Relaxed structures: amorphous SiO2/HfO2 with an oxide layer of 75% Ac and 25% Ti

Each slab has the added oxide between SiO2 below and HfO2 above. Learned potentials melted, quenched and relaxed it. DFT then relaxed only its middle, for up to 12 steps.

A slab (Ac6Hf24O109Si24Ti2), relaxed in r2SCAN:
165
Lattice="10.5 0 0 0 10.5 0 0 0 30" pbc="T T F"
O 4.976 3.59 5.454
O 7.311 4.863 5.505
O 5.118 6.359 5.514
O 6.064 8.851 5.566
O 5.819 0.955 5.655
O 8.28 0.032 5.786
O 0.345 1.408 5.832
O 8.697 2.614 5.76
O 3.318 1.573 5.932
Si 5.746 4.946 5.97
Si 4.845 2.131 6.206
Si 5.002 7.804 6.244
O 3.46 8.271 6.169
Si 6.719 10.214 6.191
Si 9.296 1.217 6.336
Si 8.514 4.124 6.318
O 9.864 5.05 6.263
Si 1.825 1.175 6.51
O 1.703 10.051 6.516
O 1.164 7.209 6.721
Si 2.095 8.552 6.996
Si 0.31 5.913 7.295
O 5.679 4.941 7.603
O 5.481 2.404 7.716
O 1.847 2.175 7.798
O 7.958 3.794 7.814
O 5.318 7.782 7.844
O 6.62 9.999 7.828
O 9.252 0.925 7.965
O 1.253 4.799 8.027
Si 6.4 3.652 8.287
O 9.771 6.56 8.32
O 2.117 8.838 8.594
Si 1.799 3.466 8.776
Si 5.643 9.071 8.777
O 8.858 8.914 8.994
O 4.357 10.012 9.095
Si 8.995 0.023 9.264
O 3.109 4.03 9.521
Si 9.47 7.53 9.537
Si 2.916 9.683 9.711
O 6.343 3.77 9.936
O 0.838 2.784 9.956
O 10.309 0.263 10.145
O 7.71 0.528 10.118
O 2.333 0.597 10.181
O 6.118 8.448 10.219
O 8.373 6.667 10.33
Si 0.947 1.305 10.623
O 0.218 7.754 10.568
Si 2.786 4.687 10.999
O 1.255 5.355 10.977
O 3.103 8.719 10.959
O 3.71 6.047 11.136
Si 6.518 3.774 11.595
Si 7.393 0.741 11.693
Si 0.708 6.68 11.696
Si 6.167 8.45 11.848
O 6.712 2.171 11.943
Si 8.321 6.226 11.863
Si 3.394 7.447 11.868
O 7.899 4.676 11.958
O 2.851 3.548 12.066
O 0.82 1.287 12.235
O 6.447 10.009 12.225
O 8.754 0.633 12.526
O 7.256 7.346 12.45
O 9.832 6.344 12.554
O 1.932 7.256 12.638
O 4.809 7.867 12.601
O 5.507 4.339 12.692
Si 10.119 0.975 13.294
Ac 3.774 2.665 13.994
O 10.034 2.26 14.274
O 4.169 10.385 14.313
O 10.434 10.318 14.389
Ac 6.005 6.234 14.809
O 1.94 4.488 14.887
O 6.953 9.045 14.89
Ac 10.123 4.683 15.124
O 8.421 6.416 15.144
Ti 5.751 10.483 15.109
O 5.96 1.785 15.354
O 2.16 1.362 15.588
O 3.706 7.082 15.609
O 4.472 4.329 15.67
Ti 0.453 1.284 15.812
Ac 8.942 8.576 15.934
Ac 2.883 9.371 16.247
Hf 2.881 5.47 16.301
O 10.453 2.842 16.741
O 5.152 9.903 16.711
O 0.936 6.183 16.861
O 0.359 10.284 16.917
O 6.314 5.641 17.256
Ac 5.54 3.031 17.55
O 3.838 5.254 18.243
O 6.744 1.078 18.349
O 4.034 1.036 18.396
O 6.754 8.36 18.393
O 9.357 4.894 18.478
O 9.461 8.235 18.472
O 4.135 8.311 18.486
O 1.468 8.413 18.51
O 9.351 1.222 18.685
Hf 10.461 3.036 18.724
Hf 5.507 6.719 18.655
Hf 0.317 6.553 18.795
Hf 5.53 10.042 18.758
Hf 0.279 10.138 19.008
O 1.339 1.588 19.056
O 1.359 4.423 19.086
O 6.988 3.267 19.729
Hf 7.903 1.358 20.007
Hf 8.101 8.301 20.027
Hf 3.02 1.213 20.069
Hf 8.171 4.83 20.112
Hf 2.999 4.932 20.076
O 6.95 6.444 20.062
Hf 2.848 8.321 20.068
O 1.737 6.604 20.249
O 6.964 10.028 20.32
O 3.865 3.085 20.445
O 1.767 10.04 20.387
O 4.287 6.562 20.507
O 9.494 6.582 20.529
O 9.485 9.917 20.548
O 4.287 10.036 20.522
O 9.455 3.094 20.555
O 3.052 1.306 22.202
O 8.303 1.302 22.202
O 3.054 4.799 22.197
O 8.302 4.804 22.197
O 3.052 8.315 22.195
O 8.3 8.314 22.193
O 0.327 1.304 22.401
O 5.578 1.301 22.391
O 0.325 4.801 22.394
O 5.576 4.797 22.398
O 0.325 8.306 22.391
O 5.574 8.3 22.394
Hf 4.459 3.047 22.688
Hf 9.711 3.051 22.689
Hf 4.465 6.549 22.684
Hf 9.712 6.554 22.681
Hf 4.459 10.051 22.683
Hf 9.709 10.054 22.686
Hf 1.796 1.302 23.788
Hf 7.042 1.298 23.784
Hf 1.797 4.801 23.78
Hf 7.047 4.798 23.783
Hf 1.796 8.306 23.778
Hf 7.047 8.303 23.78
O 3.089 6.555 24.15
O 5.895 3.046 24.213
O 0.646 3.055 24.215
O 3.087 3.053 24.161
O 8.335 3.053 24.157
O 5.9 6.549 24.209
O 0.65 6.554 24.203
O 8.339 6.555 24.15
O 0.643 10.051 24.212
O 3.085 10.054 24.157
O 5.892 10.051 24.209
O 8.334 10.05 24.158

A slab (Ac6Hf24O109Si24Ti2), relaxed in r2SCAN:
165
Lattice="10.5 0 0 0 10.5 0 0 0 31" pbc="T T F"
O 4.485 0.013 5.476
O 4.401 7.62 5.538
O 4.502 2.638 6.022
O 2.312 8.982 6.116
Si 3.951 9.093 6.074
O 3.802 5.15 6.218
Si 5.057 1.201 6.473
O 6.688 1.162 6.638
O 2.048 3.235 6.85
Si 4.222 6.594 6.819
Si 3.596 3.694 6.866
O 0.42 6.954 7.253
Si 1.615 8.083 7.325
O 8.996 0.065 7.525
O 10.227 4.294 7.475
O 4.698 9.013 7.538
O 5.656 6.439 7.561
O 2.917 7.122 7.734
O 8.428 6.353 7.751
Si 7.608 0.792 7.954
O 4.47 0.941 7.99
Si 0.862 3.185 7.95
Si 9.959 5.845 7.992
O 0.477 1.61 8.133
O 0.916 9.347 8.126
Si 10.395 0.1 8.387
O 4.059 3.789 8.414
Si 6.963 6.134 8.454
O 6.933 4.547 8.744
Si 5.059 10.08 8.686
O 8.03 2.126 8.825
O 6.671 10.283 8.853
O 1.39 3.783 9.377
Si 7.164 3.252 9.629
O 10.097 5.715 9.606
O 6.901 6.919 9.874
Si 4.455 3.867 10.003
O 10.133 10.386 10.029
O 4.407 9.811 10.086
O 5.695 2.794 10.154
Si 0.642 4.752 10.392
O 4.972 5.337 10.486
O 2.632 8.15 10.736
O 7.98 3.797 10.906
O 3.309 3.49 11.122
O 1.565 5.831 11.117
Si 5.985 6.443 11.166
Si 3.981 8.876 11.317
O 0.037 3.687 11.432
O 0.113 8.122 11.512
Si 10.215 9.749 11.521
Si 1.571 7.364 11.616
O 5.113 7.734 11.638
Si 9.087 3.224 11.92
O 8.791 1.647 11.969
O 6.36 0.211 12.303
O 6.9 6.005 12.425
O 8.801 9.702 12.36
O 0.766 10.454 12.549
Si 7.84 0.542 12.739
Si 3.269 3.754 12.736
O 3.682 9.608 12.67
O 4.531 4.569 13.218
O 1.948 7.212 13.186
O 8.9 3.929 13.344
O 3.205 2.268 13.419
O 1.971 4.508 13.446
Ac 8.835 7.044 13.641
Ac 6.514 3.76 14.017
Si 0.752 0.009 14.191
Si 1.903 5.958 14.223
Ac 5.374 9.62 14.233
O 7.638 1.091 14.286
O 7.566 8.583 14.7
O 2.286 0.23 14.77
O 10.375 1.234 14.78
Si 3.037 1.658 14.892
O 0.204 9.146 14.91
O 0.464 5.95 14.951
Ac 10.127 3.652 15.414
O 3.038 6.216 15.35
O 8.242 5.341 15.474
O 4.509 1.512 15.568
O 2.133 2.633 15.862
O 5.87 4.524 16.12
Ac 8.645 10.203 16.127
O 5.984 7.135 16.717
O 6.255 10.25 16.741
Hf 4.372 5.616 16.767
O 3.817 9.594 16.831
Ac 1.6 8.341 16.961
Ti 5.114 0.969 17.348
Hf 7.42 5.667 17.285
Ti 2.099 2.77 17.693
O 0.627 3.787 17.782
O 9.324 6.739 17.809
O 3.325 4.226 17.852
O 3.602 7.148 17.876
Hf 5.207 8.579 17.871
O 6.099 2.355 18.124
O 8.471 4.116 18.14
O 8.768 1.265 18.152
O 10.027 9.277 18.175
O 1.391 1.08 18.372
O 3.641 1.897 18.488
O 5.614 5.259 18.512
Hf 10.216 5.232 18.883
O 7.205 9.143 18.969
O 4.934 10.389 19.011
O 1.233 6.52 19.167
Hf 10.2 0.5 19.302
Hf 4.747 3.541 19.319
O 2.389 9.026 19.328
Hf 7.812 2.596 19.428
O 7.623 6.423 19.432
Hf 8.783 8.101 19.532
Hf 2.977 0.335 19.762
O 5.023 7.813 19.82
Hf 3.004 7.092 19.92
O 9.499 2.072 20.483
O 6.483 3.906 20.479
O 3.979 5.217 20.535
Hf 6.046 6.104 20.533
O 6.694 1.305 20.589
O 9.766 5.003 20.7
O 9.55 9.692 20.693
Hf 6.085 9.846 20.682
O 1.565 3.397 20.835
O 4.208 2.506 21.049
O 1.482 0.603 21.136
O 6.958 8.146 21.395
O 4.11 10.332 21.442
O 9.412 7.402 21.607
O 3.231 7.636 21.776
Hf 0.357 2.279 22.02
Hf 3.005 3.913 22.146
Hf 5.731 2.13 22.43
Hf 10.423 5.709 22.481
O 6.342 5.922 22.524
O 6.521 0.096 22.638
Hf 10.299 9.146 22.56
O 1.976 5.466 22.783
Hf 2.88 0.375 23.018
O 10.07 3.8 23.064
Hf 7.742 7.418 23.099
O 10.028 0.632 23.16
O 2.128 2.304 23.19
O 4.762 3.927 23.292
O 1.595 9.43 23.321
O 7.55 2.507 23.356
O 0.508 7.341 23.569
Hf 2.599 7.499 23.573
O 8.684 9.098 23.716
O 4.596 1.118 23.842
O 8.806 5.84 23.805
Hf 8.318 0.756 24.276
Hf 5.403 5.641 24.315
O 3.716 9.232 24.273
Hf 5.636 9.683 24.255
O 6.201 7.711 24.425
Hf 8.442 3.883 24.49
O 3.649 6.372 24.817
O 6.788 4.642 25.289
O 6.876 0.064 25.445
O 9.04 2.228 25.395

A slab (Ac6Hf24O109Si24Ti2), relaxed in r2SCAN:
165
Lattice="10.5 0 0 0 10.5 0 0 0 30" pbc="T T F"
O 0.985 2.749 5.432
O 1.237 5.369 5.558
O 4.037 5.784 5.63
O 2.121 0.061 5.806
O 10.129 0.573 5.806
O 2.299 7.861 5.783
O 9.185 4.072 6.014
Si 1.067 1.28 6.141
Si 0.334 4.105 6.129
O 6.572 4.59 6.117
Si 2.515 6.272 6.106
O 8.583 8.67 6.111
O 7.373 2.01 6.194
O 6.233 7.219 6.177
Si 5.492 5.781 6.443
Si 7.741 3.559 6.645
Si 1.964 9.177 6.681
Si 9.562 9.841 6.719
O 6.373 9.893 6.651
Si 7.108 8.425 6.81
Si 7.122 0.737 7.209
O 0.416 9.106 7.231
O 8.574 0.166 7.736
O 1.441 1.63 7.71
O 0.587 4.054 7.729
O 2.531 6.176 7.724
O 5.068 5.57 8.004
O 2.905 9.26 8.007
O 7.752 3.458 8.301
O 3.155 3.699 8.274
Si 1.657 3.068 8.446
O 7.347 8.009 8.369
O 6.284 1.317 8.465
Si 3.575 5.255 8.558
O 5.248 9.47 9.266
Si 6.978 2.499 9.399
Si 3.627 9.639 9.397
Si 6.44 8.435 9.683
O 3.123 0.584 9.903
O 1.293 2.645 9.947
O 5.794 3.412 10.016
O 3.447 5.754 10.09
O 5.684 7.131 10.3
O 3.244 8.354 10.364
O 7.878 1.888 10.65
Si 2.371 1.76 10.825
Si 4.173 7.053 10.836
O 7.276 9.029 10.92
O 3.378 3.025 11.132
O 9.617 7.829 11.166
Si 4.961 3.035 11.354
Ac 1.135 6.785 11.488
O 5.233 1.455 11.626
Si 8.624 8.842 11.849
O 9.215 10.372 11.916
O 1.775 1.067 12.102
Si 8.34 1.224 12.095
O 3.883 6.914 12.369
O 5.476 3.89 12.596
O 0.647 4.79 12.577
O 7.136 0.675 13.097
Si 5.53 0.804 13.056
O 9.078 2.3 13.055
O 4.663 9.991 13.229
O 8.148 8.275 13.358
O 1.321 8.047 13.498
Si 0.961 4.225 14.019
Ac 5.16 7.856 14.23
Ac 2.445 0.788 14.273
O 5.113 1.823 14.335
O 2.105 3.16 14.321
Ti 5.581 3.715 14.459
O 7.416 3.769 14.525
O 4.397 5.221 14.492
Si 8.795 2.871 14.573
O 10.1 3.811 14.9
O 1.449 5.589 14.905
Si 1.141 7.258 14.871
Si 8.591 8 14.948
O 10.028 7.272 15.184
O 7.383 7.016 15.514
O 2.543 7.491 15.731
O 8.558 9.428 15.695
O 8.661 1.779 15.759
O 0.808 1.173 15.892
Ti 3.291 5.638 15.857
O 4.943 9.519 16.006
O 5.52 3.856 16.415
Ac 6.565 0.649 16.541
O 4.732 6.543 16.624
Hf 10.039 0.033 16.831
Hf 6.653 5.765 17.02
O 2.841 4.397 17.091
O 0.625 8.942 17.113
Ac 0.58 3.198 17.477
O 8.19 4.689 17.573
Ac 4.068 8.471 18.023
O 8.385 10.492 18.135
O 2.881 1.975 18.335
Hf 4.226 3.452 18.267
O 6.55 7.242 18.506
O 0.434 0.793 18.564
O 5.949 2.147 18.608
O 2.17 6.97 18.677
O 9.19 2.543 18.815
O 5.787 4.821 18.811
O 9.397 7.305 18.808
O 5.872 9.871 18.905
Hf 0.748 8.451 19.032
Hf 7.52 3.481 19.068
Hf 7.901 8.829 19.306
O 2.382 9.622 19.586
O 0.537 4.839 19.727
O 3.461 4.315 19.851
Hf 2.272 1.028 20.034
O 9.848 9.469 20.045
Hf 9.403 0.935 20.147
Hf 5.997 0.817 20.303
Hf 2.315 5.836 20.286
Hf 9.531 5.987 20.297
Hf 6.056 6.19 20.302
O 7.788 4.888 20.448
O 4.225 7.008 20.628
O 4.141 1.598 20.731
O 7.555 2.142 20.732
O 7.619 10.165 20.739
O 0.63 1.896 20.821
O 0.671 7.206 20.833
O 7.626 7.396 20.827
O 2.392 0.802 22.43
O 5.901 0.806 22.427
O 9.402 0.805 22.423
O 2.39 6.054 22.431
O 5.899 6.059 22.427
O 9.396 6.058 22.434
O 2.394 3.326 22.629
O 5.897 3.33 22.62
O 9.396 3.333 22.621
O 2.404 8.579 22.626
O 5.904 8.582 22.618
O 9.407 8.58 22.626
Hf 0.643 2.212 22.913
Hf 4.147 2.215 22.915
Hf 7.649 2.214 22.908
Hf 0.653 7.463 22.92
Hf 4.153 7.466 22.913
Hf 7.653 7.465 22.914
Hf 2.395 4.798 24.015
Hf 5.898 4.799 24.009
Hf 9.396 4.798 24.014
Hf 2.405 10.048 24.015
Hf 5.906 10.048 24.01
Hf 9.406 10.051 24.01
O 0.648 0.837 24.384
O 4.15 0.839 24.383
O 7.658 0.839 24.378
O 0.641 3.646 24.441
O 4.149 3.65 24.44
O 7.645 3.649 24.437
O 0.647 6.087 24.392
O 4.146 6.089 24.381
O 7.644 6.091 24.387
O 0.658 8.895 24.447
O 4.16 8.898 24.441
O 7.653 8.898 24.439

A slab (Ac6Hf24O109Si24Ti2), relaxed in r2SCAN:
165
Lattice="10.5 0 0 0 10.5 0 0 0 30" pbc="T T F"
O 5.09 1.649 5.488
O 2.459 2.173 5.504
O 3.092 10.142 5.471
O 7.808 2.2 5.753
O 2.63 7.328 5.778
Si 3.602 1.123 5.973
O 6.095 4.151 6.015
O 10.441 2.784 6.068
O 9.418 0.23 6.231
Si 6.279 2.517 6.205
O 2.141 4.635 6.161
O 0.182 6.115 6.223
Si 3.26 8.761 6.321
Si 1.507 3.139 6.4
Si 9.194 1.832 6.529
O 4.846 8.746 6.544
Si 1.749 6.162 6.554
O 8.343 5.433 6.66
O 9.32 8.074 6.788
Si 6.777 5.261 7.005
O 6.265 6.781 6.96
O 7.219 9.412 7.083
Si 9.443 6.507 7.159
Si 8.832 9.543 7.184
Si 6.088 8.315 7.45
O 3.617 1.126 7.604
O 6.202 2.205 7.804
O 2.619 8.9 7.799
O 1.699 2.822 7.995
O 8.988 1.961 8.154
O 1.749 6.509 8.161
O 6.53 4.688 8.505
Si 3.077 2.262 8.631
O 4.138 3.494 8.731
O 9.324 9.931 8.683
O 9.465 6.393 8.791
Si 5.746 3.326 8.882
Si 2.61 7.685 8.873
O 5.972 8.357 9.083
O 3.969 6.852 9.187
Si 9.13 0.885 9.376
O 2.825 1.573 10.026
Si 5.149 7.444 10.13
O 10.433 1.387 10.19
Si 9.693 5.555 10.202
O 10.489 4.073 10.302
O 2.127 8.31 10.289
O 7.943 0.871 10.516
O 6.126 3.426 10.488
O 8.209 5.128 10.657
O 5.847 6.196 10.852
Si 6.722 4.839 11.127
Si 10.428 2.701 11.153
O 10.448 6.524 11.178
O 4.575 8.513 11.22
Si 2.609 1.415 11.592
Si 2.997 8.781 11.602
O 2.601 10.332 11.885
Si 8.143 1.263 12.104
O 1.261 2.337 12.083
O 9.067 2.635 12.081
O 3.667 2.194 12.484
O 6.737 4.691 12.741
O 9.064 0.165 12.847
O 6.741 1.333 12.929
O 2.736 7.887 12.906
Ac 0.326 7.23 13.312
Hf 2.725 2.983 14.057
Si 7.434 5.109 14.135
O 0.671 9.575 14.149
O 8.752 6.053 14.16
Si 5.883 1.07 14.287
Si 9.668 10.176 14.275
O 8.876 8.715 14.531
O 4.866 10.297 14.453
O 1.082 4.177 14.615
O 4.862 2.247 14.787
O 3.575 4.625 14.756
Ac 4.272 7.776 14.938
O 6.412 6.152 14.973
O 7.636 3.809 15.069
O 2.22 1.518 15.284
O 9.698 0.737 15.505
O 1.494 7.033 15.517
O 6.893 0.886 15.604
Hf 8.027 7.375 15.8
Ti 2.121 5.344 15.92
O 6.398 8.56 16.137
Hf 3.817 0.753 16.169
Ac 9.836 3.349 16.159
Ac 5.453 4.151 16.455
O 3.281 9.294 16.535
Ac 0.845 9.346 16.651
O 3.709 5.998 16.844
O 8.778 5.864 16.946
Ti 6.896 10.14 16.944
O 8.783 8.858 17.1
O 4.05 2.41 17.22
O 1.439 4.546 17.332
O 5.299 0.018 17.785
O 2.537 0.579 18.218
O 6.784 4.324 18.547
O 2.011 7.836 18.473
O 7.762 0.205 18.609
O 9.524 3.634 18.705
O 7.234 7.36 18.743
O 4.562 7.637 18.706
Hf 8.546 5.373 18.881
Hf 3.314 6.071 18.914
Hf 3.516 9.355 18.89
O 4.04 4.191 19.005
Hf 3.298 2.328 19.105
Hf 8.68 8.77 19.101
O 9.739 7.018 19.538
O 10.437 9.646 19.471
Hf 6.386 0.593 20.143
O 4.993 2.084 20.093
Ac 10.163 1.682 20.246
Hf 5.942 7.592 20.229
Hf 0.987 7.805 20.227
Hf 5.812 4.167 20.26
O 5.039 9.536 20.254
O 1.961 2.349 20.541
O 4.816 5.927 20.467
O 2.061 6.107 20.513
O 2.399 9.237 20.631
O 7.572 2.2 20.703
O 7.397 5.65 20.687
O 7.517 9.271 20.714
O 0.948 0.589 22.315
O 6.197 0.584 22.327
O 0.943 4.084 22.315
O 6.193 4.078 22.329
O 0.945 7.586 22.317
O 6.194 7.574 22.328
O 3.477 0.583 22.511
O 8.726 0.581 22.52
O 3.473 4.088 22.513
O 8.72 4.079 22.529
O 3.475 7.586 22.513
O 8.723 7.581 22.523
Hf 2.36 2.335 22.794
Hf 7.609 2.329 22.815
Hf 2.358 5.836 22.797
Hf 7.609 5.83 22.815
Hf 2.36 9.335 22.797
Hf 7.612 9.331 22.811
Hf 4.943 0.582 23.907
Hf 10.201 0.582 23.906
Hf 4.942 4.083 23.909
Hf 10.2 4.08 23.907
Hf 4.942 7.582 23.909
Hf 10.199 7.582 23.907
O 0.996 2.335 24.273
O 3.796 2.334 24.324
O 6.239 2.329 24.288
O 9.053 2.329 24.34
O 0.995 5.833 24.273
O 3.796 5.836 24.328
O 6.239 5.827 24.288
O 9.054 5.833 24.337
O 0.994 9.337 24.272
O 3.795 9.334 24.331
O 6.238 9.331 24.278
O 9.053 9.333 24.337

A slab (Ac6Hf24O109Si24Ti2), relaxed in r2SCAN:
165
Lattice="10.5 0 0 0 10.5 0 0 0 29" pbc="T T F"
O 4.387 8.602 5.005
O 2.157 7.042 5.144
O 7.006 9.18 5.17
O 1.742 9.541 5.223
O 4.971 0.527 5.415
O 9.665 8.575 5.432
Si 2.89 8.423 5.58
Si 5.517 9.542 5.721
O 10.315 5.756 5.824
O 5.868 2.868 5.859
O 2.182 4.626 5.884
O 7.888 6.806 5.928
O 10.125 0.453 5.952
O 8.047 4.34 6.029
Si 8.16 8.385 6.003
Si 0.329 9.527 6.042
Si 1.388 6 6.122
O 3.144 2.26 6.167
Si 4.702 1.822 6.326
O 0.4 2.81 6.343
Si 8.85 5.644 6.493
Si 1.938 3.24 6.647
Si 7.188 3.207 6.751
Si 9.874 1.693 6.924
O 8.286 2.009 6.906
O 3.113 8.473 7.197
O 5.635 9.435 7.335
O 8.072 8.752 7.598
O 0.643 9.047 7.58
O 1.496 6.551 7.653
O 4.987 1.571 7.918
O 8.966 5.626 8.116
Si 1.843 8.073 8.121
O 1.97 3.516 8.232
O 6.578 3.609 8.22
O 10.328 1.296 8.409
Si 6.776 9.222 8.461
O 6.233 7.708 8.912
Si 5.515 2.67 9.097
Si 8.823 5.022 9.59
O 9.34 3.418 9.738
Si 2.51 3.639 9.719
O 1.808 8.074 9.713
O 4.043 3.049 9.77
O 7.022 10.111 9.761
Si 10.396 2.125 9.858
O 7.346 5.535 10.016
Si 6.324 6.793 10.218
O 1.397 2.642 10.393
O 2.541 5.09 10.387
O 6.314 2.445 10.52
O 9.803 5.849 10.55
O 4.91 6.123 10.613
O 4.662 9.568 10.754
O 10.177 1.038 11.067
Si 6.237 9.478 11.118
O 6.789 7.93 11.323
Si 1.664 8.071 11.317
Si 3.574 5.805 11.473
O 1.612 9.657 11.691
O 2.903 7.245 11.908
Ac 3.924 0.771 12.085
Si 6.671 2.976 12.081
Si 10.032 6.086 12.117
O 0.328 7.525 12.113
O 6.745 4.609 12.233
Si 0.503 0.242 12.272
O 6.412 10.399 12.409
O 8.029 2.419 12.744
O 3.734 4.875 12.744
O 0.297 4.885 12.779
O 1.558 1.226 13.045
O 5.425 2.494 13.029
O 8.642 6.385 13.014
Si 7.179 5.69 13.356
O 9.95 10.231 13.354
O 5.98 6.744 13.605
Ac 10.3 2.899 13.823
O 4.473 9.781 14.429
Ac 6.891 1.01 14.611
O 7.238 4.801 14.73
Ti 5.626 8.293 14.652
Ac 4.424 4.446 14.909
O 7.19 9.051 14.94
Ac 9.687 8.434 14.959
O 2.032 2.892 15.3
O 10.258 4.671 15.697
Ac 2.576 0.221 15.819
O 5.12 2.218 15.822
O 8.581 2.593 15.861
O 1.459 8.522 15.934
O 5.157 7.336 16.126
O 2.371 5.863 16.177
O 8.401 6.739 16.348
O 9.756 0.199 16.384
Hf 8.368 4.652 16.373
Hf 1.45 4.16 16.649
Ti 9.056 1.458 17.361
O 6.751 3.9 17.538
Hf 1.93 7.362 17.513
O 7.093 1.118 17.623
O 3.505 3.675 17.622
O 3.721 0.904 17.706
O 3.436 8.828 17.744
Hf 5.229 2.206 17.82
O 10.435 2.916 17.793
O 6.984 8.812 17.889
O 10.394 8.045 18
Hf 5.18 7.661 18.126
Hf 8.441 7.361 18.247
O 8.913 5.349 18.519
O 1.266 5.404 18.502
O 3.694 6.399 18.657
O 1.531 0.359 18.923
O 6.628 6.43 18.942
O 9.026 0.506 19.094
Hf 3.279 4.59 19.344
Hf 3.43 10.165 19.331
Hf 7.046 10.249 19.318
Hf 10.424 4.104 19.396
Hf 7.042 4.543 19.398
Hf 0.099 9.627 19.398
O 5.336 0.826 19.518
O 5.177 3.642 19.723
O 5.155 8.784 19.834
O 8.6 3.312 19.935
O 1.786 8.506 19.887
O 8.656 8.586 19.918
O 1.739 3.365 19.951
O 3.45 4.592 21.526
O 6.952 4.588 21.526
O 10.45 4.591 21.525
O 3.457 9.837 21.522
O 6.951 9.84 21.524
O 10.458 9.842 21.521
O 3.453 2.063 21.712
O 6.949 2.063 21.717
O 10.451 2.066 21.719
O 3.451 7.312 21.722
O 6.955 7.31 21.714
O 10.447 7.314 21.72
Hf 1.702 3.181 22.005
Hf 5.2 3.183 22.007
Hf 8.699 3.18 22.007
Hf 1.7 8.428 22.005
Hf 5.204 8.428 22.006
Hf 8.7 8.43 22.005
Hf 3.454 0.593 23.103
Hf 6.95 0.595 23.108
Hf 10.453 0.593 23.105
Hf 3.448 5.842 23.112
Hf 6.951 5.844 23.109
Hf 10.446 5.843 23.11
O 1.705 1.739 23.529
O 5.199 1.744 23.535
O 8.699 1.743 23.534
O 1.698 4.547 23.481
O 5.198 4.55 23.482
O 8.699 4.551 23.481
O 1.695 6.989 23.535
O 5.204 6.992 23.533
O 8.697 6.995 23.54
O 1.705 9.797 23.476
O 5.205 9.8 23.478
O 8.705 9.803 23.473
